Relaxed structures from a DFT study of the C54 TiSi2(001) / 7.7 F atoms per nm² / bcc Mo(110) junction

They can include metastable forms and reference structures, such as a clean host or a free molecule. Learned potentials proposed many of the starting structures, and made any amorphous part.

One of the parted halves (F2Si42Ti21), relaxed in r2SCAN with the first 24 atoms held:
65
Lattice="8.2254 0 0 0.3277 9.4739 0 0 0 36" pbc="T T F"
Si 0.713 1.214 6.5
Si 3.481 1.155 6.5
Ti 6.21 1.184 6.507
Si 7.676 3.523 6.5
Ti 2.179 3.553 6.507
Si 4.908 3.582 6.5
Si 3.645 5.892 6.5
Ti 6.374 5.921 6.507
Si 0.877 5.951 6.5
Ti 2.343 8.29 6.507
Si 5.072 8.319 6.5
Si 7.84 8.26 6.5
Ti 0 0 8.623
Si 2.729 0.03 8.63
Si 1.466 2.339 8.63
Ti 4.195 2.368 8.623
Si 6.923 2.398 8.63
Ti 0.164 4.737 8.623
Si 5.661 4.707 8.63
Si 2.893 4.767 8.63
Si 1.63 7.076 8.63
Ti 4.359 7.105 8.623
Si 7.087 7.135 8.63
Si 5.824 9.444 8.63
Ti 4.11 0 10.781
Si 6.844 0.055 10.77
Si 5.576 2.328 10.78
Ti 0.086 2.377 10.79
Si 2.807 2.418 10.774
Si 1.556 4.694 10.795
Ti 4.272 4.731 10.767
Si 6.992 4.758 10.753
Ti 0.249 7.116 10.769
Si 2.97 7.141 10.784
Si 5.743 7.078 10.753
Si 1.722 9.445 10.767
Si 7.731 5.891 12.844
Si 7.599 1.148 12.919
Ti 2.114 1.188 12.908
Si 4.825 1.22 12.916
Si 3.561 3.533 12.924
Ti 6.292 3.552 12.914
Ti 2.251 5.927 12.941
Si 4.99 5.937 12.853
Si 0.965 8.34 12.897
Si 3.719 8.271 12.938
Ti 6.435 8.301 12.878
Si 0.786 3.591 12.964
Si 0.819 1.379 15.015
Si 4.851 3.575 15.027
Si 0.671 5.867 14.956
Ti 6.352 5.926 14.992
Si 3.817 5.997 14.975
Si 7.817 8.104 14.968
Si 5.022 8.333 15.042
Si 3.508 1.1 15.119
Ti 6.227 1.128 15.078
Ti 2.281 8.299 15.11
Ti 2.169 3.601 15.17
Si 7.532 3.551 15.169
Si 8.438 9.468 16.725
Si 2.118 0.586 17.148
F 1.817 3.814 17.155
Ti 0.347 2.568 17.275
F 7.519 2.807 18.697

One of the parted halves (F4Mo58), relaxed in r2SCAN with the first 22 atoms held:
62
Lattice="8.2254 0 0 0.3277 9.4739 0 0 0 36" pbc="T T F"
Mo 6.764 0.816 26.21
Mo 1.56 1.678 26.21
Mo 4.581 2.539 26.21
Mo 7.601 3.4 26.21
Mo 2.397 4.262 26.21
Mo 5.418 5.123 26.21
Mo 0.213 5.984 26.21
Mo 3.234 6.845 26.21
Mo 6.255 7.707 26.21
Mo 1.05 8.568 26.21
Mo 4.071 9.429 26.21
Mo 5.254 0.386 28.426
Mo 0.049 1.247 28.426
Mo 3.07 2.108 28.426
Mo 6.091 2.97 28.426
Mo 0.886 3.831 28.426
Mo 3.907 4.692 28.426
Mo 6.928 5.553 28.426
Mo 1.724 6.415 28.426
Mo 4.744 7.276 28.426
Mo 7.765 8.137 28.426
Mo 2.561 8.998 28.426
F 5.162 3.261 15.964
F 4.384 8.434 16.036
Mo 3.723 0.056 17.522
Mo 4.497 2.54 17.56
Mo 1.884 1.864 17.694
F 5.255 5.929 18.139
F 8.186 6.756 18.166
Mo 3.822 4.688 19.528
Mo 6.917 5.392 19.52
Mo 5.264 0.364 19.564
Mo 0.068 1.202 19.616
Mo 6.091 2.903 19.609
Mo 0.83 3.771 19.629
Mo 1.698 6.327 19.587
Mo 4.683 7.348 19.599
Mo 7.761 8.22 19.636
Mo 2.602 8.997 19.559
Mo 3.095 2.127 19.721
Mo 5.444 5.111 21.703
Mo 0.226 5.967 21.726
Mo 3.232 6.834 21.722
Mo 6.251 7.684 21.702
Mo 6.759 0.829 21.816
Mo 1.542 1.662 21.803
Mo 4.607 2.547 21.832
Mo 7.624 3.403 21.792
Mo 2.413 4.267 21.788
Mo 1.023 8.549 21.756
Mo 4.061 9.426 21.808
Mo 5.267 0.37 23.994
Mo 0.043 1.236 23.996
Mo 3.059 2.112 24.021
Mo 6.076 2.983 23.995
Mo 0.872 3.837 23.981
Mo 3.894 4.707 23.991
Mo 6.918 5.561 23.978
Mo 1.719 6.416 23.995
Mo 4.746 7.268 23.98
Mo 7.775 8.12 23.978
Mo 2.564 8.989 23.994

One of the parted halves (F4Si42Ti21), relaxed in r2SCAN with the first 24 atoms held:
67
Lattice="8.2254 0 0 0.3277 9.4739 0 0 0 36" pbc="T T F"
Si 0.713 1.214 6.5
Si 3.481 1.155 6.5
Ti 6.21 1.184 6.507
Si 7.676 3.523 6.5
Ti 2.179 3.553 6.507
Si 4.908 3.582 6.5
Si 3.645 5.892 6.5
Ti 6.374 5.921 6.507
Si 0.877 5.951 6.5
Ti 2.343 8.29 6.507
Si 5.072 8.319 6.5
Si 7.84 8.26 6.5
Ti 0 0 8.623
Si 2.729 0.03 8.63
Si 1.466 2.339 8.63
Ti 4.195 2.368 8.623
Si 6.923 2.398 8.63
Ti 0.164 4.737 8.623
Si 5.661 4.707 8.63
Si 2.893 4.767 8.63
Si 1.63 7.076 8.63
Ti 4.359 7.105 8.623
Si 7.087 7.135 8.63
Si 5.824 9.444 8.63
Si 5.59 2.347 10.736
Si 7.142 9.467 10.739
Ti 0.084 2.398 10.8
Si 2.788 2.397 10.819
Si 1.581 4.734 10.782
Ti 4.278 4.73 10.78
Si 7.023 4.793 10.777
Ti 0.256 7.112 10.772
Si 2.959 7.08 10.771
Si 5.719 7.06 10.779
Si 1.724 9.445 10.825
Ti 4.442 9.466 10.767
Si 7.564 1.01 12.827
Si 4.827 1.307 12.84
Si 3.619 8.243 12.812
Si 3.561 3.53 12.931
Ti 6.358 3.466 12.856
Si 0.767 3.801 12.928
Si 5.152 5.842 12.876
Si 7.667 5.946 12.899
Ti 6.382 8.312 12.918
Ti 2.284 5.934 13.015
Si 0.922 8.281 12.963
Ti 2.124 1.191 13.069
Si 0.262 2.204 14.625
Si 4.753 7.225 14.719
Si 4.046 0.152 14.783
Si 4.936 3.67 14.998
Si 7.759 8.036 14.993
Ti 2.328 8.152 15.037
Ti 6.271 1.308 15.087
Ti 2.193 3.807 15.093
F 2.151 5.964 15.112
Ti 7.478 4.499 15.236
Si 2.1 1.207 15.87
F 7.602 6.58 15.939
Si 0.026 0.134 16.526
Si 4.3 1.879 16.591
F 0.904 4.429 16.593
Si 6.041 3.374 17.127
Ti 0.195 2.588 17.276
Si 6.31 1.025 17.833
F 1.015 2.855 18.837

One of the parted halves (F2Mo58), relaxed in r2SCAN with the first 22 atoms held:
60
Lattice="8.2254 0 0 0.3277 9.4739 0 0 0 36" pbc="T T F"
Mo 6.764 0.816 26.21
Mo 1.56 1.678 26.21
Mo 4.581 2.539 26.21
Mo 7.601 3.4 26.21
Mo 2.397 4.262 26.21
Mo 5.418 5.123 26.21
Mo 0.213 5.984 26.21
Mo 3.234 6.845 26.21
Mo 6.255 7.707 26.21
Mo 1.05 8.568 26.21
Mo 4.071 9.429 26.21
Mo 5.254 0.386 28.426
Mo 0.049 1.247 28.426
Mo 3.07 2.108 28.426
Mo 6.091 2.97 28.426
Mo 0.886 3.831 28.426
Mo 3.907 4.692 28.426
Mo 6.928 5.553 28.426
Mo 1.724 6.415 28.426
Mo 4.744 7.276 28.426
Mo 7.765 8.137 28.426
Mo 2.561 8.998 28.426
F 4.439 8.402 16.064
Mo 3.769 0.064 17.536
Mo 4.392 2.467 17.649
Mo 1.706 1.851 17.711
F 8.232 6.728 18.155
Mo 5.302 0.363 19.562
Mo 0.073 1.206 19.626
Mo 6.093 2.966 19.614
Mo 0.867 3.741 19.584
Mo 3.844 4.757 19.602
Mo 6.909 5.496 19.582
Mo 1.744 6.345 19.551
Mo 4.714 7.263 19.609
Mo 7.746 8.202 19.62
Mo 2.616 9.008 19.556
Mo 3.087 2.135 19.657
Mo 5.434 5.118 21.742
Mo 0.219 5.97 21.721
Mo 3.234 6.843 21.743
Mo 6.253 7.695 21.727
Mo 6.755 0.825 21.82
Mo 1.539 1.665 21.818
Mo 4.611 2.538 21.819
Mo 7.616 3.405 21.783
Mo 2.417 4.271 21.773
Mo 1.025 8.541 21.754
Mo 4.064 9.423 21.786
Mo 5.272 0.374 23.996
Mo 0.052 1.238 23.986
Mo 3.067 2.11 24.013
Mo 6.082 2.984 24
Mo 0.87 3.839 23.985
Mo 3.899 4.706 23.989
Mo 6.923 5.559 23.982
Mo 1.722 6.413 23.989
Mo 4.746 7.273 23.989
Mo 7.779 8.118 23.977
Mo 2.57 8.986 23.999

One of the parted halves (FSi42Ti21), relaxed in r2SCAN with the first 24 atoms held:
64
Lattice="8.2254 0 0 0.3277 9.4739 0 0 0 36" pbc="T T F"
Si 0.713 1.214 6.5
Si 3.481 1.155 6.5
Ti 6.21 1.184 6.507
Si 7.676 3.523 6.5
Ti 2.179 3.553 6.507
Si 4.908 3.582 6.5
Si 3.645 5.892 6.5
Ti 6.374 5.921 6.507
Si 0.877 5.951 6.5
Ti 2.343 8.29 6.507
Si 5.072 8.319 6.5
Si 7.84 8.26 6.5
Ti 0 0 8.623
Si 2.729 0.03 8.63
Si 1.466 2.339 8.63
Ti 4.195 2.368 8.623
Si 6.923 2.398 8.63
Ti 0.164 4.737 8.623
Si 5.661 4.707 8.63
Si 2.893 4.767 8.63
Si 1.63 7.076 8.63
Ti 4.359 7.105 8.623
Si 7.087 7.135 8.63
Si 5.824 9.444 8.63
Si 1.62 4.724 10.747
Si 7.127 9.349 10.699
Si 1.385 0.002 10.764
Si 5.564 2.343 10.798
Ti 0.092 2.421 10.766
Si 2.786 2.411 10.823
Ti 4.284 4.741 10.768
Si 6.966 4.777 10.784
Si 5.766 7.04 10.792
Ti 8.46 7.037 10.804
Si 3.022 7.142 10.792
Ti 4.436 9.462 10.785
Si 7.27 1.177 12.62
Si 1.213 8.166 12.742
Si 0.644 4.058 12.805
Si 4.678 1.213 12.926
Si 5.04 6.005 12.862
Ti 2.009 1.195 12.955
Si 3.563 3.571 12.957
Ti 6.282 3.554 12.998
Ti 2.357 5.924 12.956
Si 3.837 8.199 13.013
Ti 6.482 8.353 12.98
Si 7.483 6.021 13.457
Si 0.117 2.424 14.372
Si 8.515 9.37 14.405
Si 3.48 1.236 15.049
Ti 6.204 1.25 15.01
Ti 2.135 3.668 15.064
Ti 2.38 8.239 15.115
Si 4.722 3.42 15.228
Si 1.034 5.999 15.16
Si 4.98 8.566 15.267
Ti 7.069 4.317 15.843
Ti 7.243 7.592 15.918
Si 0.307 0.054 16.729
Si 0.393 2.448 16.736
F 6.595 5.958 16.83
Si 6.12 0.083 17.376
Si 6.181 2.461 17.365

One of the parted halves (F5Mo58), relaxed in r2SCAN with the first 22 atoms held:
63
Lattice="8.2254 0 0 0.3277 9.4739 0 0 0 36" pbc="T T F"
Mo 6.764 0.816 26.21
Mo 1.56 1.678 26.21
Mo 4.581 2.539 26.21
Mo 7.601 3.4 26.21
Mo 2.397 4.262 26.21
Mo 5.418 5.123 26.21
Mo 0.213 5.984 26.21
Mo 3.234 6.845 26.21
Mo 6.255 7.707 26.21
Mo 1.05 8.568 26.21
Mo 4.071 9.429 26.21
Mo 5.254 0.386 28.426
Mo 0.049 1.247 28.426
Mo 3.07 2.108 28.426
Mo 6.091 2.97 28.426
Mo 0.886 3.831 28.426
Mo 3.907 4.692 28.426
Mo 6.928 5.553 28.426
Mo 1.724 6.415 28.426
Mo 4.744 7.276 28.426
Mo 7.765 8.137 28.426
Mo 2.561 8.998 28.426
F 4.723 3.24 15.91
F 0.862 2.149 15.996
F 4.401 8.152 16.183
Mo 4.351 2.394 17.533
Mo 4.066 9.397 17.546
Mo 1.73 1.646 17.572
F 7.366 4.212 18.135
F 2.126 5.072 18.159
Mo 6.051 2.937 19.52
Mo 0.853 3.682 19.516
Mo 5.289 0.383 19.559
Mo 0.104 1.176 19.611
Mo 3.882 4.646 19.59
Mo 6.872 5.633 19.617
Mo 1.705 6.49 19.626
Mo 4.79 7.233 19.636
Mo 2.588 8.964 19.588
Mo 3.067 2.087 19.692
Mo 7.802 8.093 19.651
Mo 7.62 3.395 21.743
Mo 2.421 4.27 21.75
Mo 5.446 5.104 21.735
Mo 0.222 5.961 21.721
Mo 3.225 6.842 21.739
Mo 6.756 0.836 21.793
Mo 1.552 1.661 21.793
Mo 4.605 2.524 21.778
Mo 6.239 7.71 21.767
Mo 1.008 8.564 21.807
Mo 4.07 9.42 21.806
Mo 5.267 0.384 23.996
Mo 8.268 1.251 23.989
Mo 3.068 2.117 23.999
Mo 6.086 2.982 23.993
Mo 0.87 3.832 23.976
Mo 3.894 4.696 23.986
Mo 6.921 5.557 23.983
Mo 1.724 6.408 23.992
Mo 4.749 7.272 23.996
Mo 7.775 8.125 23.992
Mo 2.569 8.99 24.001

One of the parted halves (F3Si42Ti21), relaxed in r2SCAN with the first 24 atoms held:
66
Lattice="8.2254 0 0 0.3277 9.4739 0 0 0 36" pbc="T T F"
Si 0.713 1.214 6.5
Si 3.481 1.155 6.5
Ti 6.21 1.184 6.507
Si 7.676 3.523 6.5
Ti 2.179 3.553 6.507
Si 4.908 3.582 6.5
Si 3.645 5.892 6.5
Ti 6.374 5.921 6.507
Si 0.877 5.951 6.5
Ti 2.343 8.29 6.507
Si 5.072 8.319 6.5
Si 7.84 8.26 6.5
Ti 0 0 8.623
Si 2.729 0.03 8.63
Si 1.466 2.339 8.63
Ti 4.195 2.368 8.623
Si 6.923 2.398 8.63
Ti 0.164 4.737 8.623
Si 5.661 4.707 8.63
Si 2.893 4.767 8.63
Si 1.63 7.076 8.63
Ti 4.359 7.105 8.623
Si 7.087 7.135 8.63
Si 5.824 9.444 8.63
Si 6.827 0.001 10.717
Si 5.585 2.36 10.729
Ti 0.087 2.406 10.791
Si 2.789 2.388 10.813
Si 1.577 4.733 10.785
Ti 4.283 4.743 10.801
Si 7.02 4.804 10.775
Ti 0.251 7.109 10.787
Si 2.946 7.099 10.769
Si 5.724 7.058 10.77
Si 1.721 9.435 10.835
Ti 4.439 9.455 10.776
Si 7.575 1.015 12.809
Si 4.827 1.31 12.821
Ti 6.36 3.476 12.844
Si 3.66 8.183 12.848
Ti 6.413 8.339 12.843
Si 3.568 3.51 12.925
Si 0.778 3.774 12.926
Si 5.146 5.922 12.928
Ti 2.278 5.924 13.003
Si 7.678 5.952 12.955
Si 0.878 8.294 13.013
Ti 2.121 1.172 13.064
Si 0.273 2.159 14.637
Si 4.003 0.18 14.77
Si 5.075 7.367 14.878
Ti 6.237 1.345 15.037
Si 4.94 3.694 14.997
Si 7.753 7.555 14.987
Ti 2.221 3.759 15.093
F 2.372 5.917 15.101
Ti 2.34 8.055 15.051
Ti 7.514 4.479 15.188
Si 2.068 1.132 15.915
Si 8.137 0.086 16.326
F 0.91 4.459 16.538
Si 4.28 1.91 16.574
Si 6.065 3.334 17.11
Ti 0.214 2.563 17.255
Si 6.36 0.947 17.765
F 1.055 2.87 18.797

One of the parted halves (F3Mo58), relaxed in r2SCAN with the first 22 atoms held:
61
Lattice="8.2254 0 0 0.3277 9.4739 0 0 0 36" pbc="T T F"
Mo 6.764 0.816 26.21
Mo 1.56 1.678 26.21
Mo 4.581 2.539 26.21
Mo 7.601 3.4 26.21
Mo 2.397 4.262 26.21
Mo 5.418 5.123 26.21
Mo 0.213 5.984 26.21
Mo 3.234 6.845 26.21
Mo 6.255 7.707 26.21
Mo 1.05 8.568 26.21
Mo 4.071 9.429 26.21
Mo 5.254 0.386 28.426
Mo 0.049 1.247 28.426
Mo 3.07 2.108 28.426
Mo 6.091 2.97 28.426
Mo 0.886 3.831 28.426
Mo 3.907 4.692 28.426
Mo 6.928 5.553 28.426
Mo 1.724 6.415 28.426
Mo 4.744 7.276 28.426
Mo 7.765 8.137 28.426
Mo 2.561 8.998 28.426
F 4.844 8.583 15.968
Mo 3.97 0.052 17.507
Mo 4.405 2.518 17.642
Mo 1.638 1.094 17.744
F 2.74 5.509 17.916
F 6.516 6.892 18.116
Mo 2.999 2.104 19.542
Mo 1.778 6.43 19.549
Mo 5.3 0.454 19.585
Mo 6.001 2.999 19.577
Mo 3.865 4.702 19.56
Mo 6.963 5.486 19.615
Mo 4.828 7.357 19.556
Mo 7.827 8.188 19.571
Mo 2.629 8.889 19.593
Mo 8.246 1.227 19.68
Mo 0.768 3.823 19.665
Mo 2.405 4.266 21.741
Mo 5.435 5.139 21.728
Mo 8.431 6.005 21.733
Mo 3.22 6.841 21.737
Mo 6.242 7.71 21.728
Mo 6.767 0.835 21.811
Mo 1.559 1.649 21.831
Mo 4.6 2.556 21.797
Mo 7.626 3.415 21.792
Mo 1.016 8.555 21.77
Mo 4.068 9.439 21.796
Mo 5.262 0.379 23.992
Mo 0.051 1.247 23.995
Mo 3.062 2.115 24.012
Mo 6.077 2.983 24
Mo 0.876 3.843 23.989
Mo 3.896 4.703 23.984
Mo 6.926 5.563 23.981
Mo 1.73 6.409 23.982
Mo 4.753 7.274 23.984
Mo 7.777 8.129 23.997
Mo 2.571 8.981 24.001
